Relaxed surfaces of SrNiO3 (P63/mmc)

Miller indices refer to the conventional cell with roughly a = 5.3 Å, c = 4.7 Å. A slab's termination, or an adsorbate's site, needn't be the most stable one. Unless it was free, the lattice is the bulk crystal's, which may come from another functional.

A (10-10) slab (8 Ni, 24 O and 8 Sr atoms), relaxed in r2SCAN+U with the first 16 atoms held:
40
Lattice="4.7346 5.3792 0 -4.7346 5.3792 0 0 0 23.1642" pbc="T T F"
O -3.551 4.136 8.721
O 1.184 4.136 8.721
O -3.551 6.622 8.721
O 1.184 6.622 8.721
O -1.184 5.379 9.439
O 3.551 5.379 9.439
Sr -1.184 2.69 9.556
Sr -1.184 8.069 9.556
Sr -3.551 5.379 11.109
Sr 1.184 5.379 11.109
O 1.184 2.69 11.226
O 1.184 8.069 11.226
O -1.184 1.446 11.944
O -1.184 3.933 11.944
O -1.184 6.826 11.944
O -1.184 9.312 11.944
O -3.551 5.38 6.563
O 1.184 5.379 6.563
Sr 1.187 2.69 6.711
Sr 1.18 8.068 6.712
O -1.184 4.097 7.304
O 3.551 4.097 7.303
O -1.183 6.662 7.304
O 3.551 6.661 7.304
Ni -2.36 5.379 7.978
Ni -0.008 5.379 7.978
Ni 2.375 5.379 7.978
Ni 4.727 5.38 7.978
Ni 0.008 2.691 12.686
Ni 2.36 2.691 12.687
Ni 0.008 8.069 12.686
Ni 2.36 8.069 12.687
O 1.183 1.407 13.363
O 1.183 3.971 13.36
O 1.183 6.787 13.361
O 1.183 9.351 13.361
Sr -1.18 5.381 13.953
Sr 3.567 5.382 13.953
O -1.184 2.69 14.102
O -1.183 8.07 14.102

A (10-10) slab with H2O added as an adsorbate (2 H, 8 Ni, 25 O and 8 Sr atoms), relaxed in r2SCAN+U with the first 16 atoms held:
43
Lattice="4.7346 5.3792 0 -4.7346 5.3792 0 0 0 23.1642" pbc="T T F"
O -3.551 5.38 6.563
O 1.184 5.379 6.562
Sr 1.187 2.69 6.711
Sr 1.18 8.068 6.711
O -1.184 4.097 7.304
O 3.551 4.097 7.303
O -1.183 6.662 7.303
O 3.551 6.661 7.304
Ni -2.36 5.379 7.978
Ni -0.008 5.379 7.978
Ni 2.375 5.379 7.978
Ni 4.727 5.38 7.978
O -3.551 4.136 8.721
O 1.184 4.136 8.721
O -3.551 6.622 8.721
O 1.184 6.622 8.721
O -1.173 5.379 9.438
O 3.562 5.379 9.437
Sr -1.432 2.69 9.61
Sr -1.433 8.069 9.611
Sr -3.907 5.38 11.059
Sr 0.839 5.38 11.095
O 0.498 2.684 11.246
O 0.498 8.075 11.246
O -1.872 3.923 11.975
O 2.858 3.946 11.986
O -1.872 6.838 11.974
O 2.858 6.814 11.986
Ni -0.675 2.678 12.701
Ni 1.683 2.695 12.709
Ni -0.675 8.081 12.701
Ni 1.683 8.065 12.709
O 0.516 1.406 13.375
O 0.477 3.953 13.366
O 0.477 6.807 13.367
O 0.516 9.354 13.376
Sr -1.779 5.38 14.012
O -1.861 2.686 14.118
Sr 3.234 5.38 14.066
O -1.861 8.074 14.118
H 0.774 4.611 14.911
H 0.774 6.15 14.912
O 0.962 5.38 15.509

A (10-10) slab with NH3 added as an adsorbate (3 H, 1 N, 8 Ni, 24 O and 8 Sr atoms), relaxed in r2SCAN+U with the first 16 atoms held:
44
Lattice="4.7346 5.3792 0 -4.7346 5.3792 0 0 0 23.1642" pbc="T T F"
O -3.551 5.38 6.563
O 1.184 5.379 6.562
Sr 1.187 2.69 6.711
Sr 1.18 8.068 6.711
O -1.184 4.097 7.304
O 3.551 4.097 7.303
O -1.183 6.662 7.303
O 3.551 6.661 7.304
Ni -2.36 5.379 7.978
Ni -0.008 5.379 7.978
Ni 2.375 5.379 7.978
Ni 4.727 5.38 7.978
O -3.551 4.136 8.721
O 1.184 4.136 8.721
O -3.551 6.622 8.721
O 1.184 6.622 8.721
O -1.172 5.379 9.438
O 3.561 5.379 9.438
Sr -1.43 2.692 9.607
Sr -1.431 8.066 9.609
Sr -3.91 5.38 11.06
Sr 0.853 5.379 11.085
O 0.496 2.69 11.252
O 0.494 8.066 11.252
O -1.882 3.919 11.965
O 2.856 3.94 11.983
O -1.881 6.838 11.967
O 2.855 6.817 11.983
Ni -0.678 2.686 12.703
Ni 1.677 2.699 12.715
Ni -0.678 8.073 12.704
Ni 1.677 8.06 12.714
O 0.507 1.415 13.381
O 0.474 3.962 13.38
O 0.473 6.799 13.383
O 0.508 9.345 13.379
Sr -1.702 5.378 13.95
Sr 3.214 5.378 14.026
O -1.862 2.696 14.123
O -1.862 8.066 14.124
H 0.843 6.218 15.336
H 0.829 4.567 15.486
N 1.227 5.428 15.861
H 1.011 5.52 16.843

A (10-10) slab with NH3 added as an adsorbate (3 H, 1 N, 8 Ni, 24 O and 8 Sr atoms), relaxed in r2SCAN+U with the first 16 atoms held:
44
Lattice="4.7346 5.3792 0 -4.7346 5.3792 0 0 0 23.1642" pbc="T T F"
O -3.551 5.38 6.563
O 1.184 5.379 6.562
Sr 1.187 2.69 6.711
Sr 1.18 8.068 6.711
O -1.184 4.097 7.304
O 3.551 4.097 7.303
O -1.183 6.662 7.303
O 3.551 6.661 7.304
Ni -2.36 5.379 7.978
Ni -0.008 5.379 7.978
Ni 2.375 5.379 7.978
Ni 4.727 5.38 7.978
O -3.551 4.136 8.721
O 1.184 4.136 8.721
O -3.551 6.622 8.721
O 1.184 6.622 8.721
O -1.172 5.379 9.438
O 3.561 5.379 9.438
Sr -1.431 2.692 9.606
Sr -1.432 8.066 9.608
Sr -3.911 5.38 11.058
Sr 0.851 5.379 11.085
O 0.495 2.69 11.251
O 0.494 8.067 11.253
O -1.882 3.92 11.966
O 2.855 3.941 11.983
O -1.881 6.839 11.967
O 2.854 6.818 11.983
Ni -0.678 2.685 12.703
Ni 1.677 2.698 12.715
Ni -0.678 8.074 12.704
Ni 1.677 8.061 12.715
O 0.507 1.414 13.38
O 0.474 3.96 13.38
O 0.474 6.799 13.382
O 0.508 9.346 13.38
Sr -1.705 5.379 13.951
Sr 3.212 5.38 14.026
O -1.862 2.695 14.123
O -1.863 8.065 14.124
H 0.828 4.554 15.413
H 0.828 6.208 15.358
N 1.212 5.396 15.846
H 0.982 5.428 16.828

A (10-10) slab (8 Ni, 24 O and 8 Sr atoms), relaxed in r2SCAN+U with the first 16 atoms held:
40
Lattice="4.7346 5.3792 0 -4.7346 5.3792 0 0 0 23.1642" pbc="T T F"
O -3.551 5.38 6.563
O 1.184 5.379 6.562
Sr 1.187 2.69 6.711
Sr 1.18 8.068 6.711
O -1.184 4.097 7.304
O 3.551 4.097 7.303
O -1.183 6.662 7.303
O 3.551 6.661 7.304
Ni -2.36 5.379 7.978
Ni -0.008 5.379 7.978
Ni 2.375 5.379 7.978
Ni 4.727 5.38 7.978
O -3.551 4.136 8.721
O 1.184 4.136 8.721
O -3.551 6.622 8.721
O 1.184 6.622 8.721
O -1.173 5.38 9.438
O 3.562 5.379 9.438
Sr -1.432 2.689 9.609
Sr -1.433 8.07 9.61
Sr -3.895 5.38 11.072
Sr 0.837 5.381 11.074
O 0.491 2.689 11.253
O 0.491 8.071 11.253
O -1.882 3.932 11.977
O 2.848 3.935 11.976
O -1.882 6.829 11.977
O 2.848 6.826 11.975
Ni -0.681 2.69 12.705
Ni 1.672 2.691 12.717
Ni -0.681 8.071 12.705
Ni 1.672 8.07 12.717
O 0.488 1.411 13.378
O 0.484 3.966 13.378
O 0.484 6.794 13.378
O 0.488 9.35 13.379
Sr -1.609 5.381 13.974
Sr 3.134 5.381 13.971
O -1.867 2.692 14.125
O -1.867 8.07 14.125
